Relaxed surfaces of CaWO4 (C2/c)

Miller indices refer to the conventional cell with roughly a = 12.1 Å, b = 5.6 Å, c = 5.2 Å, beta = 117.0°. A slab's termination, or an adsorbate's site, needn't be the most stable one. Unless it was free, the lattice is the bulk crystal's, which may come from another functional.

A (10-1) slab (10 Ca, 40 O and 10 W atoms), relaxed in r2SCAN with the first 20 atoms held:
60
Lattice="5.5883 0 0 0 10.4988 0 0 0 27.9543" pbc="T T F"
O 5.002 4.472 12.148
O 3.381 9.721 12.148
O 5.169 1.593 12.67
O 2.375 4.599 12.693
O 3.213 6.843 12.67
O 0.419 9.848 12.693
O 2.208 1.721 13.215
O 0.586 6.97 13.215
W 1.077 0.589 13.977
Ca 4.191 3.214 13.977
W 1.717 5.839 13.977
Ca 4.191 8.463 13.977
O 0.586 4.707 14.739
O 2.208 9.957 14.739
O 0.419 1.829 15.262
O 3.213 4.835 15.284
O 2.375 7.078 15.262
O 5.169 10.084 15.284
O 3.381 1.956 15.807
O 5.002 7.206 15.807
O 2.391 1.303 7.834
O 2.672 4.883 7.773
O 0.403 6.552 7.834
O 0.122 10.133 7.773
Ca 3.85 2.965 8.611
Ca 4.532 8.214 8.611
W 1.454 0.167 8.801
W 1.34 5.416 8.801
O 0.323 3.973 9.204
O 2.471 9.223 9.204
O 0.871 1.129 10.247
O 1.923 6.379 10.247
O 3.768 1.286 10.28
O 3.005 4.118 10.32
O 4.615 6.535 10.28
O 5.377 9.367 10.32
W 4.651 0.213 11.376
Ca 1.183 3.046 11.431
W 3.731 5.463 11.376
Ca 1.611 8.296 11.431
Ca 1.611 3.382 16.523
Ca 1.183 8.631 16.523
W 4.651 0.965 16.578
W 3.731 6.215 16.578
O 5.377 2.31 17.634
O 3.005 7.56 17.634
O 0.871 0.049 17.707
O 4.615 5.143 17.675
O 1.923 5.299 17.707
O 3.768 10.392 17.675
O 2.471 2.455 18.75
O 0.323 7.704 18.75
W 1.454 1.012 19.153
W 1.34 6.261 19.153
Ca 4.532 3.463 19.343
Ca 3.85 8.713 19.343
O 0.403 5.125 20.12
O 2.391 10.374 20.12
O 0.122 1.545 20.182
O 2.672 6.794 20.182

A (001) slab (12 Ca, 48 O and 12 W atoms), relaxed in r2SCAN:
72
Lattice="5.5883 0 0 0 12.1328 0 0 0 28.5758" pbc="T T F"
O 3.972 2.294 7.228
O 0.443 8.606 7.305
Ca 4.51 10.268 7.73
O 2.765 7.033 7.885
O 5.462 0.188 8.176
W 1.604 8.154 8.574
W 4.594 1.742 8.73
O 2.453 9.833 8.766
O 5.045 3.509 9.425
O 3.221 1.064 9.647
O 2.161 3.984 9.635
Ca 3.985 5.588 9.586
O 0.613 7.216 9.755
O 5.193 9.83 9.784
Ca 1.429 11.691 9.865
O 0.365 1.528 10.379
O 3.135 7.89 10.407
W 1.039 3.333 10.805
W 4.055 9.308 11.074
O 3.289 10.949 11.466
O 0.501 4.95 11.579
O 3.457 5.355 11.88
Ca 4.07 1.013 11.967
O 2.196 2.572 11.962
Ca 1.443 6.972 12.045
O 0.631 11.157 11.977
O 5.145 8.601 12.258
O 5.142 2.962 12.552
O 2.509 8.988 12.727
W 4.511 4.644 13.133
W 1.723 10.605 13.253
O 2.37 0.189 13.702
O 5.186 6.289 13.799
O 4.999 0.535 14.103
Ca 1.367 2.288 14.123
O 3.343 3.987 14.291
O 2.245 6.574 14.285
Ca 4.221 8.272 14.452
O 0.59 10.025 14.472
O 0.403 4.271 14.777
O 3.218 10.371 14.874
W 3.866 12.088 15.323
W 1.078 5.916 15.443
O 3.079 1.572 15.849
O 0.446 7.598 16.023
O 0.443 1.959 16.317
Ca 4.145 3.588 16.531
O 3.392 7.988 16.614
Ca 1.519 9.547 16.608
O 4.957 11.536 16.599
O 2.131 5.205 16.695
O 5.087 5.611 16.997
O 2.3 11.744 17.11
W 1.533 1.252 17.501
W 4.549 7.227 17.771
O 2.454 2.67 18.168
O 5.223 9.032 18.197
Ca 4.159 11.002 18.711
O 0.395 0.73 18.792
O 4.976 3.345 18.82
O 3.428 6.576 18.941
O 2.367 9.496 18.929
Ca 1.603 4.972 18.99
O 0.543 7.051 19.151
O 3.135 0.727 19.81
W 0.994 8.818 19.846
W 3.984 2.407 20.002
O 0.127 10.373 20.4
O 2.823 3.527 20.691
Ca 1.078 0.292 20.845
O 5.145 1.954 21.271
O 1.616 8.266 21.347

A (310) slab (16 Ca, 64 O and 16 W atoms), relaxed in r2SCAN with the first 30 atoms held:
96
Lattice="10.1053 0 0 -2.1901 10.1749 0 0 0 26.8489" pbc="T T F"
O 4.71 1.408 11.638
O 3.615 6.495 11.638
Ca 2.187 2.045 11.946
Ca 1.092 7.132 11.946
O -0.336 2.682 12.254
O -1.431 7.77 12.254
O 0.907 0.288 12.697
O 5.723 3.72 12.65
O -0.188 5.375 12.697
O 4.628 8.808 12.65
W 8.938 1.08 12.854
W 7.843 6.167 12.854
O 7.243 1.386 13.271
O 6.148 6.474 13.271
Ca 5.053 0 13.424
Ca 3.958 5.087 13.424
O 1.767 3.701 13.578
O 0.672 8.789 13.578
W 0.072 4.008 13.994
W -1.023 9.095 13.994
O 3.287 1.367 14.199
O 8.103 4.8 14.152
O 2.192 6.454 14.199
O 7.008 9.887 14.152
O 9.346 2.405 14.595
O 8.251 7.493 14.595
Ca 6.823 3.043 14.903
Ca 5.728 8.13 14.903
O 4.3 3.68 15.211
O 3.205 8.767 15.211
O 1.561 1.791 6.898
O 0.413 7.079 6.921
Ca 3.652 2.059 7.538
O 8.806 2.529 7.71
W 0.273 1.849 8.138
O 7.932 7.786 8.153
O 1.848 9.936 8.249
O 3.17 4.133 8.299
W -0.592 6.967 8.321
O 9.834 0.243 8.669
O 8.896 5.303 8.662
Ca 6.56 6.185 9.141
Ca 7.601 1.01 9.205
O 4.064 6.676 9.227
O 5.115 1.786 9.286
O 0.854 2.652 9.618
O 5.358 4.469 9.841
W 3.274 5.103 9.773
O 0.047 7.739 9.829
O 4.117 9.527 9.809
W 4.314 0.108 9.946
O 1.561 5.435 10.172
O 2.585 0.433 10.332
Ca -0.59 4.213 10.536
Ca -1.712 9.185 10.455
O 7.262 2.729 10.614
O 6.101 7.84 10.6
W 5.55 3.043 11.025
W 4.392 8.091 11.047
O 8.758 0.369 11.243
O 3.487 3.767 11.157
O 7.665 5.484 11.231
O 2.343 8.858 11.206
O 0.252 4.718 15.606
O 4.477 6.404 15.643
O -0.845 9.778 15.618
O 5.523 1.321 15.691
W 3.46 2.045 15.824
W 2.428 7.172 15.802
O 1.749 2.359 16.235
O 0.72 7.423 16.249
Ca 9.601 0.874 16.313
Ca 8.533 6.077 16.394
O 6.426 4.655 16.517
O 5.26 9.827 16.677
W 4.696 4.979 16.903
O 3.652 0.619 17.008
O 2.703 5.735 17.04
O 6.773 7.524 17.02
W 3.547 10.16 17.076
O 8.157 2.435 17.231
O 3.895 3.302 17.563
Ca 1.41 4.078 17.644
O 2.756 8.586 17.622
Ca 0.26 9.078 17.708
O -0.824 4.844 18.18
O -2.075 9.959 18.187
O 5.84 0.954 18.55
W 7.412 8.295 18.528
O 4.972 5.326 18.6
W 8.738 3.238 18.711
O -1.112 7.476 18.696
O 0.204 2.559 19.139
Ca 5.358 3.028 19.311
O 6.408 8.184 19.928
O 7.449 3.297 19.951

A (40-1) slab (16 Ca, 64 O and 16 W atoms), relaxed in r2SCAN:
96
Lattice="9.4272 0 0 3.3127 10.6745 0 0 0 27.1065" pbc="T T F"
O 4.348 3.128 6.565
O 5.287 8.134 7.362
Ca 3.329 9.092 7.801
O 3.409 5.152 8.041
O 8.031 9.217 8.149
O 1.537 0.047 8.161
W 4.702 3.603 8.177
O 6.345 4.293 8.255
W 6.512 8.416 8.615
O 5.185 2.005 8.938
O 11.702 7.428 8.863
O 9.76 2.365 9.113
O 7.176 6.855 9.125
Ca 7.518 2.474 9.187
Ca 9.467 7.454 9.236
O 11.97 10.503 9.422
O 10.426 5.274 9.594
W 1.179 0.939 9.667
W 3.024 5.94 9.702
O 4.124 4.251 10.076
O 6.013 9.342 10.081
O 4.466 6.88 10.236
Ca 4.715 0.215 10.299
O 2.753 1.522 10.265
Ca 6.211 5.309 10.614
O 9.857 9.363 10.591
O 8.21 4.132 10.719
O 7.033 1.295 11.048
O 8.881 6.69 11.234
W 11.39 10.052 11.214
W 9.788 4.747 11.3
O 0.559 0.31 11.384
O 2.383 5.595 11.504
O 1.116 3.223 11.818
O 2.782 8.59 11.773
Ca 3.479 3.271 11.977
Ca 5.16 8.67 12.09
O 5.855 3.431 12.203
O 7.561 8.743 12.339
O 4.684 1.034 12.478
O 6.435 6.36 12.621
W 6.689 1.988 12.8
W 8.443 7.355 12.94
O 7.785 0.079 12.968
O 9.563 5.399 13.089
O 8.187 2.705 13.399
Ca 0.669 1.351 13.476
O 9.963 8.054 13.542
Ca 2.321 6.498 13.631
O 5.768 10.469 13.564
O 4.23 5.144 13.707
O 2.855 2.45 14.018
O 4.632 7.77 14.139
W 3.975 0.494 14.166
W 5.728 5.861 14.306
O 5.982 1.489 14.485
O 7.734 6.815 14.629
O 8.169 9.78 14.767
O 6.563 4.418 14.904
Ca 10.57 9.854 15.016
Ca 8.939 4.577 15.129
O 1.874 4.626 15.289
O 3.521 9.933 15.334
O 10.035 2.254 15.603
O 2.432 7.539 15.722
W 2.63 3.102 15.807
O 3.537 1.159 15.872
W 4.34 8.471 15.892
O 5.385 6.554 16.058
O 4.208 3.717 16.388
Ca 6.207 2.54 16.492
O 5.874 9.161 16.516
O 9.664 6.327 16.841
Ca 7.703 7.634 16.808
O 7.951 0.968 16.871
O 8.294 3.598 17.031
O 9.717 9.182 17.025
W 9.394 1.909 17.405
W 11.239 6.91 17.439
O 1.992 2.575 17.513
O 3.76 8.02 17.684
Ca 2.95 0.395 17.87
Ca 4.9 5.375 17.92
O 5.242 0.993 17.982
O 2.658 5.483 17.994
O 0.716 0.421 18.243
O 7.232 5.844 18.169
W 9.218 10.107 18.491
O 6.072 3.556 18.852
W 7.715 4.246 18.93
O 10.881 7.802 18.945
O 7.7 9.306 18.958
O 9.008 2.696 19.065
Ca 2.974 9.431 19.306
O 10.444 10.389 19.745
O 8.069 4.721 20.541
